Relaxed structures: InGa3Te4

In InGa3Te4, one Ga atom in 18 (site 1 of 3) was replaced by Zn or Sn. All runs used one cell of 48 atoms, in which the atoms and the lattice relaxed.

Zn substituting for Ga (site 1 of 3) in InGa3Te4 (P63mc), 1 in 18, relaxed in r2SCAN+D3(BJ):
{"group": "P31m", "cell": {"a": 7.166, "c": 33.94}, "sites": [["Ga", "1a", 0, 0, 0.4236], ["Ga", "2b", "1/3", "2/3", 0.4236], ["Ga", "2b", "1/3", "2/3", 0.9225], ["Ga", "3c", 0, 0.3336, 0.2491], ["Ga", "3c", 0, 0.3336, 0.1774], ["Ga", "3c", 0, 0.6663, 0.7541], ["Ga", "3c", 0, 0.6664, 0.6824], ["In", "1a", 0, 0, 0.5004], ["In", "1a", 0, 0, 0.9954], ["In", "2b", "1/3", "2/3", 0.5004], ["In", "2b", "1/3", "2/3", 0.9995], ["Te", "1a", 0, 0, 0.1417], ["Te", "1a", 0, 0, 0.2851], ["Te", "1a", 0, 0, 0.6464], ["Te", "1a", 0, 0, 0.7897], ["Te", "2b", "1/3", "2/3", 0.1415], ["Te", "2b", "1/3", "2/3", 0.2852], ["Te", "2b", "1/3", "2/3", 0.6463], ["Te", "2b", "1/3", "2/3", 0.79], ["Te", "3c", 0, 0.3293, 0.0417], ["Te", "3c", 0, 0.3382, 0.8882], ["Te", "3c", 0, 0.6667, 0.3873], ["Te", "3c", 0, 0.6667, 0.5436], ["Zn", "1a", 0, 0, 0.9191]]}

Zn substituting for Ga (site 1 of 3) in InGa3Te4 (P63mc), 1 in 18, relaxed in rVV10:
{"group": "P31m", "cell": {"a": 7.324, "c": 33.838}, "sites": [["Ga", "1a", 0, 0, 0.4226], ["Ga", "2b", "1/3", "2/3", 0.4227], ["Ga", "2b", "1/3", "2/3", 0.922], ["Ga", "3c", 0, 0.3336, 0.2508], ["Ga", "3c", 0, 0.3338, 0.1773], ["Ga", "3c", 0, 0.6662, 0.7544], ["Ga", "3c", 0, 0.6663, 0.6809], ["In", "1a", 0, 0, 0.5011], ["In", "1a", 0, 0, 0.9957], ["In", "2b", "1/3", "2/3", 0.0009], ["In", "2b", "1/3", "2/3", 0.5012], ["Te", "1a", 0, 0, 0.1406], ["Te", "1a", 0, 0, 0.2876], ["Te", "1a", 0, 0, 0.644], ["Te", "1a", 0, 0, 0.7908], ["Te", "2b", "1/3", "2/3", 0.1403], ["Te", "2b", "1/3", "2/3", 0.2878], ["Te", "2b", "1/3", "2/3", 0.6438], ["Te", "2b", "1/3", "2/3", 0.7912], ["Te", "3c", 0, 0.3284, 0.0436], ["Te", "3c", 0, 0.3384, 0.8863], ["Te", "3c", 0, 0.6666, 0.3853], ["Te", "3c", 0, 0.6668, 0.5452], ["Zn", "1a", 0, 0, 0.9177]]}

Sn substituting for Ga (site 1 of 3) in InGa3Te4 (P63mc), 1 in 18, relaxed in r2SCAN+D3(BJ):
{"group": "P31m", "cell": {"a": 7.176, "c": 34.433}, "sites": [["Ga", "1a", 0, 0, 0.4238], ["Ga", "2b", "1/3", "2/3", 0.4238], ["Ga", "2b", "1/3", "2/3", 0.9247], ["Ga", "3c", 0, 0.3333, 0.1807], ["Ga", "3c", 0, 0.3333, 0.2513], ["Ga", "3c", 0, 0.6675, 0.6793], ["Ga", "3c", 0, 0.6677, 0.7499], ["In", "1a", 0, 0, 0.0047], ["In", "1a", 0, 0, 0.4995], ["In", "2b", "1/3", "2/3", 0.0006], ["In", "2b", "1/3", "2/3", 0.4995], ["Sn", "1a", 0, 0, 0.9205], ["Te", "1a", 0, 0, 0.1451], ["Te", "1a", 0, 0, 0.2867], ["Te", "1a", 0, 0, 0.6436], ["Te", "1a", 0, 0, 0.7859], ["Te", "2b", "1/3", "2/3", 0.1452], ["Te", "2b", "1/3", "2/3", 0.2867], ["Te", "2b", "1/3", "2/3", 0.644], ["Te", "2b", "1/3", "2/3", 0.7851], ["Te", "3c", 0, 0.3411, 0.0446], ["Te", "3c", 0, 0.3658, 0.8849], ["Te", "3c", 0, 0.6666, 0.5421], ["Te", "3c", 0, 0.6667, 0.3881]]}

Sn substituting for Ga (site 1 of 3) in InGa3Te4 (P63mc), 1 in 18, relaxed in rVV10:
{"group": "P31m", "cell": {"a": 7.341, "c": 34.184}, "sites": [["Ga", "1a", 0, 0, 0.4226], ["Ga", "2b", "1/3", "2/3", 0.4226], ["Ga", "2b", "1/3", "2/3", 0.9231], ["Ga", "3c", 0, 0.3333, 0.18], ["Ga", "3c", 0, 0.3334, 0.2527], ["Ga", "3c", 0, 0.6675, 0.678], ["Ga", "3c", 0, 0.6678, 0.7507], ["In", "1a", 0, 0, 0.0073], ["In", "1a", 0, 0, 0.5004], ["In", "2b", "1/3", "2/3", 0.0014], ["In", "2b", "1/3", "2/3", 0.5004], ["Sn", "1a", 0, 0, 0.9207], ["Te", "1a", 0, 0, 0.1434], ["Te", "1a", 0, 0, 0.2891], ["Te", "1a", 0, 0, 0.6414], ["Te", "1a", 0, 0, 0.7878], ["Te", "2b", "1/3", "2/3", 0.1434], ["Te", "2b", "1/3", "2/3", 0.2891], ["Te", "2b", "1/3", "2/3", 0.6418], ["Te", "2b", "1/3", "2/3", 0.787], ["Te", "3c", 0, 0.3439, 0.0468], ["Te", "3c", 0, 0.3597, 0.8824], ["Te", "3c", 0, 0.6666, 0.5439], ["Te", "3c", 0, 0.6667, 0.3858]]}
